Relaxed structures from a DFT study of the aqueous oxidation of the Ge-Sn bond of GeH2(OH)-SnH3 (a cluster model of GeSn) by HO2⁻; 3 further explicit waters

They can include metastable forms and fragments. Learned potentials proposed many of the starting structures.

The reactants' complex (1 Ge, 13 H, 6 O and 1 Sn atoms, charge -1, singlet), relaxed in B3LYP-D4 in a continuum of water:
21
pbc="F F F"
O 0.286 -1.02 0.762
Ge 0.994 -1.377 -0.835
Sn 0.781 0.676 -2.458
O -2.567 -0.449 -0.48
O -2.252 -1.01 0.817
O 1.428 -2.155 2.834
O 0.379 1.483 1.418
O -1.82 2.124 -0.024
H -2.342 0.514 -0.36
H 0.274 -2.61 -1.446
H 2.491 -1.75 -0.645
H 1.235 2.155 -1.706
H -0.819 0.889 -3.055
H 1.798 0.492 -3.839
H -1.213 -1.053 0.795
H 2.252 -1.666 2.974
H 1.006 -1.721 2.026
H 0.38 0.489 1.183
H 0.204 1.521 2.37
H -1.495 2.512 -0.85
H -1.002 1.957 0.518

The products' complex (1 Ge, 13 H, 6 O and 1 Sn atoms, charge -1, singlet), relaxed in B3LYP-D4 in a continuum of water:
21
pbc="F F F"
O -1.036 1.666 0.18
Ge 0.349 1.209 1.144
Sn 2.469 -1.514 1.302
O 0.875 -0.459 0.606
O -0.751 1.746 -2.391
O -1.362 -2.083 0.509
O 0.836 -0.551 -2.162
O -3.096 0.089 0.149
H -0.841 1.76 -1.373
H -0.001 1.084 2.647
H 1.563 2.14 0.904
H 2.191 -1.718 2.974
H 2.365 -2.951 0.392
H 3.84 -0.558 0.953
H -0.245 2.541 -2.613
H -0.536 -1.544 0.542
H -2.06 -1.403 0.367
H 0.866 -0.556 -1.175
H 0.3 0.25 -2.362
H -3.431 0.132 -0.759
H -2.294 0.72 0.165

An intermediate (1 Ge, 13 H, 6 O and 1 Sn atoms, charge -1, singlet), relaxed in B3LYP-D4 in a continuum of water:
21
pbc="F F F"
O 2.055 -1 -1.241
Ge 0.453 -1.382 -0.127
Sn 1.112 0.291 1.789
O -1.328 -1.597 0.991
O -2.237 -2.529 0.332
O 1.737 1.62 -1.619
O -1.026 2.164 -1.42
O -2.487 0.775 0.562
H 2.868 -1.175 -0.743
H -0.444 -1.012 -1.327
H 0.747 -2.888 0.052
H 2.814 0.57 1.756
H 0.743 -0.301 3.365
H 0.361 1.831 1.655
H -2.483 -2.062 -0.488
H 2.172 2.058 -0.873
H 1.918 0.643 -1.481
H -1.461 1.631 -0.718
H -0.078 1.905 -1.418
H -3.361 0.575 0.196
H -2.076 -0.118 0.758
